Relaxed structures from a DFT study of Zn on Hf's site in HfZrO4 (Pc)

They can include metastable forms and reference structures, such as a clean host or a free molecule. Learned potentials proposed many of the starting structures, and made any amorphous part.

A periodic cell (Hf23O96ZnZr24, charge -2), relaxed in r2SCAN:
144
Lattice="-5.2808 -10.1022 5.078 -5.2348 5.0511 -10.1561 5.2962 -5.0511 -10.1561" pbc="T T T"
Zr -0.114 -1.231 -17.715
O -1.473 -4.986 -16.59
O -1.367 0.217 -16.481
O -0.706 -2.174 -15.959
Hf -2.408 -6.208 -15.238
Hf -2.388 -1.198 -15.238
Zn 0.219 -3.718 -15.083
O -3.818 -5.249 -13.972
O -1.195 -4.84 -14.006
O -3.809 -0.189 -13.976
O -1.172 0.2 -13.967
O -4.54 -7.93 -13.407
O -1.899 -7.211 -13.408
O -4.536 -2.889 -13.417
O -1.921 -2.139 -13.387
O 0.738 -2.878 -13.234
Zr -0.112 -6.176 -12.752
Zr -2.747 -8.911 -12.689
Zr -5.376 -6.226 -12.686
Zr -2.729 -3.88 -12.728
Zr 2.492 -3.881 -12.699
Zr -0.123 -1.185 -12.675
Zr -2.753 1.173 -12.707
O -4.016 -10.265 -11.412
O -1.384 -9.917 -11.41
O 1.257 -5.252 -11.396
O -3.994 -5.23 -11.415
O 3.893 -4.862 -11.408
O -1.359 -4.847 -11.428
O -4.005 -0.193 -11.43
O -1.383 0.201 -11.403
O -3.322 -7.9 -10.855
O -0.687 -7.234 -10.865
O -3.306 -2.861 -10.851
O -5.946 -2.19 -10.883
O -3.319 2.194 -10.887
O -5.942 -7.227 -10.85
O 1.975 -2.889 -10.79
O -0.679 -2.166 -10.813
Hf -2.445 -11.298 -10.159
Hf -5.066 -8.928 -10.154
Hf 0.197 -8.917 -10.159
Hf -2.413 -6.217 -10.166
Hf 2.841 -6.226 -10.152
Hf 0.213 -3.87 -10.158
Hf -5.058 1.17 -10.174
Hf -5.046 -3.858 -10.144
Hf -2.432 -1.166 -10.143
O -3.82 -10.296 -8.887
O -1.183 -9.902 -8.881
O -3.809 -5.241 -8.887
O 1.45 -5.244 -8.885
O -6.435 -4.869 -8.888
O -1.18 -4.856 -8.897
O 4.089 -4.872 -8.875
O -3.826 -0.172 -8.912
O -6.443 0.198 -8.921
O -1.18 0.184 -8.88
O -7.179 -2.193 -8.375
O -4.551 2.182 -8.382
O -1.922 -12.271 -8.338
O -4.559 -7.942 -8.325
O 0.693 -7.935 -8.339
O -7.186 -7.218 -8.335
O -1.932 -7.211 -8.335
O 3.332 -7.222 -8.342
O -4.555 -2.879 -8.32
O 0.704 -2.892 -8.313
O -1.931 -2.158 -8.316
Zr -0.144 -11.287 -7.617
Zr -2.77 -8.923 -7.616
Zr 2.501 -8.934 -7.608
Zr -5.402 -6.235 -7.611
Zr -0.133 -6.231 -7.622
Zr -8.025 -3.856 -7.606
Zr -2.778 -3.857 -7.605
Zr 2.5 -3.874 -7.616
Zr -0.14 -1.179 -7.605
Zr -5.392 -1.133 -7.567
Zr -2.818 1.179 -7.559
O -3.942 -0.281 -6.371
O -4.024 -10.294 -6.322
O 1.187 -10.281 -6.332
O -1.412 -9.917 -6.329
O -9.297 -5.246 -6.33
O -4.027 -5.25 -6.334
O 1.242 -5.24 -6.34
O -6.663 -4.878 -6.33
O -1.39 -4.866 -6.345
O -1.357 0.214 -6.326
O -0.701 -12.293 -5.773
O -3.338 -7.914 -5.78
O 1.913 -7.921 -5.778
O -5.963 -7.244 -5.777
O -0.712 -7.241 -5.793
O -8.607 -2.861 -5.792
O 1.935 -2.858 -5.778
O -5.968 -2.219 -5.776
O -0.705 -2.184 -5.785
O -3.334 2.221 -5.818
O -3.313 -2.902 -5.744
Hf 0.19 -13.991 -5.068
Hf -2.443 -11.285 -5.065
Hf -5.085 -8.934 -5.066
Hf 0.175 -8.928 -5.08
Hf -7.715 -6.236 -5.062
Hf -2.447 -6.221 -5.084
Hf -5.074 -3.879 -5.065
Hf 0.188 -3.872 -5.087
Hf -2.477 -1.141 -5.086
O -3.828 -10.294 -3.802
O -1.201 -9.912 -3.805
O -3.828 -5.255 -3.805
O -9.077 -5.225 -3.808
O -6.456 -4.863 -3.804
O -1.199 -4.863 -3.827
O -3.805 -0.227 -3.767
O -1.193 0.188 -3.813
O -4.565 -7.942 -3.251
O -7.194 -7.226 -3.254
O -1.932 -7.223 -3.27
O 0.698 -2.883 -3.267
O -1.934 -12.259 -3.231
O -4.577 -2.891 -3.245
O -1.929 -2.174 -3.246
Zr -0.145 -6.232 -2.554
Zr -2.779 -8.919 -2.533
Zr -5.422 -6.24 -2.529
Zr -2.791 -3.858 -2.539
Zr -0.157 -1.183 -2.539
O -4.024 -10.295 -1.252
O -1.397 -9.905 -1.252
O -4.044 -5.236 -1.254
O -1.403 -4.867 -1.279
O -3.348 -7.909 -0.715
O -5.966 -7.229 -0.689
O -3.344 -2.871 -0.694
O -0.722 -2.193 -0.718
Hf -2.452 -11.271 0.004
Hf -5.088 -8.929 0.003
Hf -2.449 -6.222 0.001
O -3.835 -10.286 1.27
O -3.845 -5.251 1.269
O -4.587 -7.939 1.826

A periodic cell (Hf51O208ZnZr52), relaxed in r2SCAN:
312
Lattice="-5.2655 -15.1533 0 0.046 5.0511 -15.2341 15.7811 0 5.078" pbc="T T T"
O -3.797 -10.288 -13.959
O -1.171 -4.868 -13.983
O 1.463 -0.193 -13.97
O -1.168 0.19 -13.964
O 0.725 -7.932 -13.408
O -1.903 -7.214 -13.424
O 0.73 -2.883 -13.418
O -1.884 -2.188 -13.448
O 0.728 2.166 -13.409
O 3.36 2.883 -13.403
Zr -2.77 -3.935 -12.763
Zr -2.758 -8.905 -12.682
Zr 2.515 -8.916 -12.685
Zr -0.119 -6.234 -12.69
Zr 2.511 -3.863 -12.689
Zr -0.136 -1.19 -12.702
Zr 5.147 -1.177 -12.684
Zr 2.514 1.175 -12.695
Zr 5.15 3.868 -12.685
O -4.003 -10.294 -11.409
O 1.256 -10.285 -11.405
O -1.371 -9.913 -11.413
O 3.887 -9.91 -11.404
O 1.252 -5.231 -11.413
O 6.521 -5.231 -11.411
O 3.884 -4.856 -11.409
O -1.377 -4.824 -11.423
O 1.253 -0.197 -11.411
O 6.526 -0.195 -11.391
O 3.891 0.19 -11.409
O 9.155 0.185 -11.395
O 11.786 4.863 -11.41
O 1.942 -7.905 -10.861
O 7.205 -7.909 -10.868
O -0.691 -7.227 -10.872
O 4.575 -7.237 -10.86
O 1.909 -2.839 -10.869
O -0.8 -2.213 -10.881
O 4.57 -2.196 -10.86
O 9.847 -2.191 -10.872
O 1.956 2.189 -10.863
O 7.211 2.192 -10.862
O 12.483 2.192 -10.857
O 9.842 2.868 -10.858
O -3.312 -7.923 -10.845
O 7.223 -2.86 -10.842
O 4.591 2.858 -10.85
Hf -2.421 -11.27 -10.156
Hf 0.199 -8.915 -10.155
Hf 5.469 -8.926 -10.153
Hf -2.45 -6.196 -10.168
Hf 2.835 -6.22 -10.154
Hf 8.114 -6.232 -10.153
Hf 0.188 -3.875 -10.16
Hf 10.742 -3.894 -10.204
Hf 2.837 -1.171 -10.154
Hf 13.379 -1.198 -10.169
Hf 0.23 1.196 -10.159
Hf 10.739 1.189 -10.168
Hf 8.098 3.877 -10.151
Hf 13.37 3.885 -10.156
Hf 10.732 -8.916 -10.142
Hf 5.476 -3.876 -10.148
Hf 8.125 -1.184 -10.127
Hf 5.486 1.177 -10.137
O -3.805 -10.303 -8.888
O 1.452 -10.294 -8.886
O 6.717 -10.288 -8.89
O -1.176 -9.917 -8.896
O 4.082 -9.918 -8.885
O 9.353 -9.912 -8.891
O 6.718 -5.253 -8.891
O 11.978 -5.259 -8.935
O 1.441 -5.236 -8.896
O -1.193 -4.857 -8.901
O 4.084 -4.857 -8.887
O 9.369 -4.862 -8.912
O 1.454 -0.188 -8.887
O 6.75 -0.199 -8.854
O 12.001 -0.185 -8.898
O 4.096 0.185 -8.885
O 9.378 0.206 -8.868
O 11.317 -2.875 -8.472
O 8.618 -7.233 -8.358
O 0.717 -7.94 -8.332
O 5.97 -7.938 -8.335
O 11.241 -7.931 -8.321
O -1.909 -7.228 -8.341
O 3.34 -7.214 -8.336
O 0.706 -2.879 -8.342
O 5.996 -2.877 -8.331
O 3.346 -2.167 -8.332
O 8.702 -2.188 -8.3
O 6.01 2.146 -8.309
O 0.72 2.168 -8.332
O 11.258 2.174 -8.348
O 3.361 2.875 -8.338
O 8.608 2.865 -8.335
O 13.88 2.906 -8.328
Zr 10.52 -1.185 -7.697
Zr -0.128 -11.286 -7.628
Zr 5.13 -11.289 -7.621
Zr -2.765 -8.913 -7.619
Zr 2.501 -8.919 -7.613
Zr 7.768 -8.913 -7.619
Zr -0.149 -6.231 -7.623
Zr 5.132 -6.231 -7.614
Zr 10.405 -6.202 -7.572
Zr 2.494 -3.873 -7.617
Zr 7.795 -3.891 -7.626
Zr -0.138 -1.187 -7.605
Zr 5.133 -1.188 -7.613
Zr 2.5 1.181 -7.611
Zr 7.796 1.157 -7.573
Zr 13.038 1.215 -7.615
Zr 15.669 3.879 -7.612
O 11.842 -5.243 -6.369
O 9.058 -4.956 -6.392
O 11.791 -0.108 -6.356
O -4.02 -10.297 -6.339
O 1.25 -10.309 -6.334
O 6.499 -10.304 -6.332
O -1.381 -9.917 -6.347
O 3.878 -9.937 -6.332
O 9.14 -9.909 -6.337
O 1.242 -5.243 -6.34
O 6.474 -5.213 -6.333
O -1.382 -4.864 -6.338
O 3.864 -4.861 -6.336
O 1.241 -0.191 -6.332
O 6.471 -0.176 -6.301
O 9.16 -0.091 -6.302
O 3.862 0.186 -6.326
O 14.433 0.228 -6.332
O 12.303 -2.632 -5.957
O 10.829 -2.47 -5.874
O -3.333 -12.965 -5.786
O -0.698 -12.285 -5.793
O -3.326 -7.921 -5.778
O 1.935 -7.922 -5.785
O 7.185 -7.916 -5.799
O 9.835 -7.25 -5.765
O -0.699 -7.242 -5.789
O 4.556 -7.247 -5.789
O 1.935 -2.861 -5.788
O 7.325 -2.849 -5.782
O -0.696 -2.186 -5.787
O 4.59 -2.189 -5.783
O 7.218 2.148 -5.752
O 12.462 2.206 -5.768
O 9.788 2.782 -5.834
O 15.101 2.874 -5.775
Hf -2.448 -11.27 -5.088
Hf 2.816 -11.28 -5.075
Hf 8.09 -11.266 -5.074
Hf 0.19 -8.928 -5.087
Hf 5.456 -8.929 -5.081
Hf 10.724 -8.929 -5.068
Hf -2.444 -6.218 -5.083
Hf 2.82 -6.225 -5.085
Hf 8.08 -6.229 -5.077
Hf 0.186 -3.882 -5.084
Hf 5.46 -3.879 -5.075
Hf 2.82 -1.178 -5.073
Hf 0.188 1.172 -5.078
Hf 5.419 1.199 -5.064
Hf 10.717 1.163 -5.058
Hf 7.946 -1.117 -4.966
Hf 13.391 -1.053 -5.043
Zn 10.662 -4.15 -4.898
O -3.833 -10.298 -3.828
O 1.436 -10.292 -3.815
O 6.699 -10.291 -3.808
O -1.197 -9.913 -3.826
O 4.068 -9.917 -3.817
O 9.337 -9.92 -3.81
O 11.978 -5.304 -3.765
O 1.436 -5.242 -3.816
O 6.679 -5.246 -3.811
O -1.196 -4.854 -3.813
O 9.268 -4.911 -3.784
O 4.075 -4.85 -3.82
O 1.44 -0.197 -3.809
O 6.661 -0.158 -3.767
O 11.954 -0.181 -3.799
O 4.063 0.187 -3.798
O 9.298 0.208 -3.804
O 14.602 0.22 -3.806
O -4.567 -12.994 -3.262
O 0.697 -12.972 -3.251
O -1.935 -12.271 -3.267
O 0.699 -7.94 -3.262
O 5.955 -7.94 -3.258
O -1.928 -7.214 -3.267
O 3.328 -7.209 -3.257
O 8.593 -7.244 -3.251
O 0.698 -2.886 -3.259
O 6.003 -2.847 -3.294
O 3.336 -2.174 -3.257
O 8.636 -2.183 -3.315
O 13.862 -2.154 -3.287
O 11.217 2.171 -3.259
O 3.328 -12.252 -3.25
O 8.589 -12.262 -3.243
O 11.219 -7.962 -3.233
O 11.247 -2.903 -3.058
Zr -2.779 -8.92 -2.563
Zr 7.769 -3.894 -2.556
Zr -2.787 -13.971 -2.535
Zr -0.15 -11.273 -2.542
Zr 5.119 -11.274 -2.528
Zr 10.384 -11.282 -2.536
Zr 2.485 -8.916 -2.54
Zr 7.75 -8.921 -2.532
Zr -0.148 -6.232 -2.546
Zr 5.116 -6.235 -2.538
Zr 10.382 -6.233 -2.537
Zr 2.478 -3.873 -2.536
Zr 12.984 -3.863 -2.535
Zr -0.148 -1.183 -2.528
Zr 5.096 -1.191 -2.507
Zr 10.387 -1.213 -2.517
Zr 7.756 1.218 -2.496
Zr 13.006 1.203 -2.507
O 1.233 -10.29 -1.259
O -1.399 -9.912 -1.271
O 3.865 -9.907 -1.256
O 9.128 -9.914 -1.259
O 1.23 -5.24 -1.26
O 6.502 -5.239 -1.262
O -1.404 -4.867 -1.258
O 3.864 -4.861 -1.261
O 14.389 0.19 -1.255
O 6.491 -10.292 -1.247
O 11.762 -5.256 -1.232
O 9.131 -4.856 -1.243
O 1.221 -0.186 -1.248
O 6.481 -0.181 -1.242
O 11.76 -0.192 -1.242
O 3.848 0.183 -1.247
O 9.114 0.187 -1.24
O -3.35 -12.97 -0.709
O 1.913 -12.955 -0.688
O 7.17 -12.958 -0.702
O -0.715 -12.298 -0.718
O 4.539 -12.298 -0.71
O 9.81 -12.295 -0.705
O 1.919 -7.912 -0.709
O 7.18 -7.912 -0.698
O -0.707 -7.242 -0.72
O 4.55 -7.236 -0.703
O 9.811 -7.24 -0.696
O 1.914 -2.861 -0.706
O 7.179 -2.852 -0.727
O -0.716 -2.19 -0.697
O 4.541 -2.197 -0.702
O 9.81 -2.177 -0.667
O 12.482 -2.89 -0.622
Hf 0.166 -13.981 0.013
Hf 5.431 -13.986 0.009
Hf -2.449 -11.289 -0.026
Hf 2.812 -11.265 0.008
Hf 8.072 -11.269 0.002
Hf 0.179 -8.926 -0.005
Hf 5.442 -8.921 0.008
Hf 10.707 -8.926 -0.009
Hf 2.81 -6.223 0
Hf 8.08 -6.225 0.006
Hf 0.173 -3.879 0.002
Hf 5.451 -3.881 0.002
Hf 10.714 -3.876 0.004
Hf 2.796 -1.173 0.015
Hf 8.064 -1.178 0.015
Hf 13.339 -1.176 0.016
O -1.212 -14.967 1.273
O 1.42 -10.286 1.267
O 6.687 -10.289 1.271
O 4.053 -9.908 1.27
O 9.315 -9.91 1.259
O 6.685 -5.241 1.273
O 11.953 -5.248 1.279
O 4.054 -4.859 1.266
O 9.321 -4.857 1.278
O 6.683 -0.185 1.279
O 11.949 -0.189 1.275
O 9.315 0.195 1.279
O 14.589 0.191 1.27
O 5.942 -12.985 1.822
O 3.312 -12.261 1.826
O 8.576 -12.27 1.812
O 5.944 -7.934 1.833
O 11.208 -7.942 1.813
O 3.314 -7.212 1.824
O 8.577 -7.213 1.826
O 5.951 -2.885 1.816
O 11.203 -2.893 1.849
O 8.569 -2.162 1.839
O 13.846 -2.155 1.844
Zr 7.732 -13.97 2.545
Zr 5.102 -11.282 2.548
Zr 10.363 -11.289 2.524
Zr 7.734 -8.916 2.543
Zr 10.372 -6.234 2.542
Zr 12.998 -3.868 2.541
Zr 10.363 -1.182 2.545
Zr 7.736 -3.874 2.552
O 11.755 -10.306 3.789
O 9.11 -9.921 3.804
O 11.742 -5.237 3.825
O 14.372 0.191 3.823
O 12.441 -7.915 4.313
O 9.799 -12.297 4.351

A periodic cell (Hf51O208ZnZr52, charge -2), relaxed in r2SCAN:
312
Lattice="-5.2655 -15.1533 0 0.046 5.0511 -15.2341 15.7811 0 5.078" pbc="T T T"
O -3.809 -10.293 -13.967
O -1.171 -4.859 -13.968
O 1.465 -0.187 -13.967
O -1.167 0.189 -13.971
O 0.723 -7.942 -13.41
O -1.907 -7.215 -13.413
O 0.726 -2.883 -13.415
O -1.909 -2.164 -13.415
O 0.725 2.166 -13.412
O 3.355 2.888 -13.411
Zr -2.757 -8.917 -12.694
Zr 2.537 -8.935 -12.736
Zr -0.113 -6.234 -12.696
Zr -2.754 -3.864 -12.686
Zr 2.513 -3.878 -12.698
Zr -0.121 -1.183 -12.692
Zr 5.147 -1.181 -12.692
Zr 2.512 1.184 -12.691
Zr 5.147 3.876 -12.701
O -4.006 -10.289 -11.414
O 1.274 -10.293 -11.427
O -1.369 -9.91 -11.418
O 3.909 -9.895 -11.43
O 1.256 -5.238 -11.411
O 6.532 -5.243 -11.401
O -1.376 -4.862 -11.414
O 3.886 -4.849 -11.398
O 1.255 -0.187 -11.412
O 6.522 -0.187 -11.414
O 3.889 0.191 -11.412
O 9.154 0.189 -11.42
O 11.792 4.849 -11.395
O -3.318 -7.909 -10.862
O 1.958 -7.916 -10.857
O -0.683 -7.239 -10.859
O 1.945 -2.858 -10.862
O 7.21 -2.861 -10.861
O -0.688 -2.19 -10.868
O 4.583 -2.185 -10.855
O 9.845 -2.19 -10.86
O 1.949 2.191 -10.86
O 7.214 2.19 -10.86
O 4.583 2.865 -10.864
O 9.847 2.872 -10.871
O 7.245 -7.939 -10.787
O 4.59 -7.213 -10.805
O 12.489 2.18 -10.849
Hf -2.423 -11.274 -10.158
Hf 0.222 -8.926 -10.166
Hf 5.483 -8.921 -10.159
Hf 10.728 -8.93 -10.158
Hf -2.427 -6.22 -10.15
Hf 0.205 -3.873 -10.153
Hf 5.471 -3.88 -10.15
Hf 10.735 -3.88 -10.156
Hf 2.839 -1.176 -10.155
Hf 8.103 -1.173 -10.163
Hf 13.365 -1.171 -10.162
Hf 5.474 1.177 -10.159
Hf 10.732 1.192 -10.171
Hf 8.123 3.883 -10.176
Hf 13.364 3.884 -10.159
Hf 2.837 -6.229 -10.149
Hf 8.106 -6.229 -10.142
Hf 0.199 1.171 -10.148
O -3.808 -10.294 -8.891
O 1.455 -10.296 -8.898
O 6.715 -10.296 -8.877
O -1.175 -9.91 -8.895
O 4.083 -9.905 -8.895
O 9.344 -9.906 -8.884
O 1.451 -5.239 -8.886
O 6.717 -5.24 -8.879
O 11.981 -5.241 -8.884
O -1.177 -4.861 -8.889
O 4.085 -4.855 -8.876
O 9.354 -4.859 -8.882
O 1.459 -0.188 -8.89
O 6.72 -0.189 -8.892
O 11.981 -0.19 -8.898
O 4.09 0.191 -8.89
O 9.349 0.195 -8.903
O 0.711 -7.94 -8.337
O 5.968 -7.945 -8.309
O 11.239 -7.936 -8.33
O -1.921 -7.217 -8.333
O 3.333 -7.206 -8.31
O 8.609 -7.206 -8.308
O 0.716 -2.883 -8.337
O 5.977 -2.884 -8.334
O 11.245 -2.885 -8.342
O 3.345 -2.162 -8.331
O 8.608 -2.166 -8.345
O 0.72 2.161 -8.332
O 5.975 2.164 -8.337
O 11.238 2.166 -8.341
O 3.348 2.888 -8.338
O 8.609 2.891 -8.347
O 13.877 2.888 -8.336
Zr -0.129 -11.282 -7.621
Zr 5.132 -11.281 -7.617
Zr -2.765 -8.922 -7.614
Zr 2.499 -8.924 -7.618
Zr 7.758 -8.919 -7.605
Zr -0.134 -6.232 -7.614
Zr 5.129 -6.237 -7.605
Zr 10.397 -6.23 -7.602
Zr 2.498 -3.868 -7.611
Zr 7.767 -3.866 -7.607
Zr -0.139 -1.177 -7.61
Zr 5.137 -1.18 -7.613
Zr 10.396 -1.177 -7.631
Zr 2.504 1.182 -7.616
Zr 7.768 1.188 -7.62
Zr 13.027 1.183 -7.625
Zr 15.655 3.869 -7.612
O 11.776 -0.191 -6.354
O 9.143 0.185 -6.357
O -4.02 -10.293 -6.338
O 1.243 -10.289 -6.341
O 6.502 -10.291 -6.328
O -1.388 -9.916 -6.339
O 3.875 -9.909 -6.333
O 9.137 -9.918 -6.327
O 1.24 -5.238 -6.333
O 6.505 -5.24 -6.329
O 11.769 -5.231 -6.324
O -1.388 -4.872 -6.338
O 3.873 -4.862 -6.327
O 9.136 -4.864 -6.327
O 1.258 -0.194 -6.337
O 6.511 -0.186 -6.339
O 3.882 0.189 -6.337
O 14.405 0.193 -6.339
O -3.329 -12.968 -5.784
O -0.703 -12.292 -5.789
O -3.334 -7.919 -5.781
O 1.929 -7.913 -5.782
O 7.197 -7.914 -5.774
O -0.704 -7.246 -5.786
O 4.566 -7.241 -5.768
O 9.833 -7.243 -5.775
O 1.93 -2.863 -5.781
O 7.189 -2.857 -5.793
O 12.464 -2.856 -5.78
O -0.707 -2.189 -5.794
O 4.562 -2.19 -5.785
O 9.83 -2.195 -5.812
O 7.193 2.193 -5.793
O 12.464 2.197 -5.811
O 9.821 2.857 -5.807
O 15.101 2.862 -5.782
Hf -2.444 -11.278 -5.081
Hf 2.833 -11.28 -5.072
Hf 8.084 -11.286 -5.06
Hf 0.192 -8.93 -5.078
Hf 5.456 -8.94 -5.058
Hf 10.721 -8.933 -5.072
Hf -2.446 -6.226 -5.079
Hf 2.823 -6.228 -5.073
Hf 8.089 -6.227 -5.069
Hf 0.179 -3.868 -5.079
Hf 5.457 -3.875 -5.073
Hf 10.722 -3.858 -5.055
Hf 2.822 -1.172 -5.08
Hf 8.102 -1.173 -5.076
Hf 13.351 -1.16 -5.07
Hf 0.188 1.169 -5.082
Hf 5.459 1.176 -5.077
Hf 10.725 1.17 -5.094
O -3.832 -10.298 -3.813
O 1.435 -10.292 -3.817
O 6.719 -10.279 -3.807
O -1.198 -9.914 -3.815
O 4.074 -9.926 -3.798
O 9.345 -9.912 -3.805
O 1.436 -5.243 -3.81
O 6.708 -5.234 -3.807
O 11.974 -5.239 -3.803
O -1.196 -4.868 -3.815
O 4.069 -4.862 -3.807
O 9.344 -4.874 -3.809
O 1.433 -0.193 -3.813
O 6.702 -0.196 -3.814
O 11.959 -0.173 -3.838
O 4.065 0.191 -3.814
O 9.34 0.195 -3.844
O 14.606 0.179 -3.814
O 0.678 -12.986 -3.266
O -1.946 -12.265 -3.258
O 3.317 -12.277 -3.273
O 8.606 -12.277 -3.258
O 0.694 -7.939 -3.258
O 11.231 -7.939 -3.255
O -1.936 -7.222 -3.257
O 3.326 -7.217 -3.25
O 8.594 -7.221 -3.252
O 0.695 -2.889 -3.257
O 5.954 -2.885 -3.257
O 3.321 -2.166 -3.259
O 8.605 -2.195 -3.302
O 13.863 -2.168 -3.262
O 11.232 2.181 -3.306
O -4.573 -12.992 -3.249
O 5.96 -7.929 -3.25
O 11.228 -2.879 -3.24
Zr -2.79 -13.97 -2.538
Zr -0.148 -11.288 -2.539
Zr 5.105 -11.339 -2.478
Zr 10.372 -11.296 -2.532
Zr -2.785 -8.923 -2.54
Zr 2.488 -8.93 -2.536
Zr 7.747 -8.926 -2.528
Zr -0.15 -6.236 -2.537
Zr 5.118 -6.231 -2.53
Zr 10.382 -6.236 -2.532
Zr 2.48 -3.869 -2.538
Zr 7.759 -3.854 -2.532
Zr 13.006 -3.855 -2.522
Zr -0.164 -1.182 -2.543
Zr 5.111 -1.181 -2.537
Zr 10.392 -1.132 -2.489
Zr 7.755 1.169 -2.527
Zr 12.962 1.179 -2.482
O 9.015 0.066 -1.357
O 1.225 -10.293 -1.263
O 6.484 -10.269 -1.255
O -1.408 -9.91 -1.259
O 9.12 -9.92 -1.254
O 11.756 -5.254 -1.252
O 1.223 -5.24 -1.257
O 6.487 -5.241 -1.253
O -1.406 -4.862 -1.261
O 3.854 -4.86 -1.255
O 9.121 -4.874 -1.258
O 11.843 -0.282 -1.298
O 1.22 -0.19 -1.258
O 6.436 -0.178 -1.257
O 3.836 0.187 -1.258
O 14.427 0.211 -1.256
O 3.851 -9.889 -1.246
O -3.355 -12.965 -0.7
O 1.893 -12.97 -0.7
O 7.182 -12.936 -0.74
O -0.731 -12.289 -0.713
O 4.509 -12.279 -0.725
O 9.833 -12.28 -0.692
O 1.91 -7.908 -0.706
O 7.176 -7.906 -0.699
O -0.72 -7.242 -0.706
O 4.547 -7.231 -0.696
O 9.811 -7.25 -0.702
O 1.909 -2.864 -0.706
O 7.17 -2.857 -0.717
O 12.47 -2.902 -0.667
O -0.717 -2.186 -0.7
O 4.534 -2.192 -0.704
O 9.811 -2.218 -0.698
Hf 0.158 -13.977 -0.002
Hf -2.464 -11.273 -0.001
Hf 2.832 -11.302 0.001
Hf 8.053 -11.302 -0.002
Hf 0.177 -8.934 -0.001
Hf 5.432 -8.93 0.004
Hf 10.699 -8.939 0
Hf 2.805 -6.225 0.003
Hf 8.07 -6.225 0.003
Hf 0.169 -3.875 -0.002
Hf 5.442 -3.873 -0.001
Hf 10.711 -3.876 0.01
Hf 2.795 -1.173 -0.002
Hf 8.08 -1.153 -0.007
Hf 13.302 -1.138 -0.011
Zn 5.437 -13.819 0.152
O 9.285 0.212 1.226
O -1.23 -14.96 1.265
O 1.408 -10.291 1.267
O 6.678 -10.296 1.269
O 4.044 -9.897 1.272
O 9.318 -9.903 1.276
O 11.953 -5.256 1.273
O 6.687 -5.237 1.268
O 4.052 -4.858 1.268
O 9.318 -4.866 1.267
O 6.659 -0.2 1.255
O 11.973 -0.227 1.309
O 14.583 0.19 1.261
O 8.583 -12.267 1.821
O 5.945 -7.936 1.83
O 11.211 -7.942 1.822
O 3.309 -7.211 1.829
O 8.576 -7.217 1.828
O 5.943 -2.886 1.824
O 11.204 -2.895 1.837
O 8.585 -2.16 1.825
O 13.855 -2.175 1.832
O 3.299 -12.24 1.852
O 5.957 -12.98 2.002
Zr 7.708 -13.981 2.531
Zr 10.355 -11.288 2.538
Zr 7.733 -8.928 2.54
Zr 10.367 -6.234 2.54
Zr 7.742 -3.855 2.538
Zr 12.992 -3.858 2.536
Zr 10.374 -1.122 2.477
Zr 5.097 -11.286 2.559
O 11.743 -10.293 3.821
O 9.111 -9.911 3.827
O 11.738 -5.242 3.82
O 14.379 0.19 3.822
O 9.805 -12.283 4.382
O 12.429 -7.913 4.368
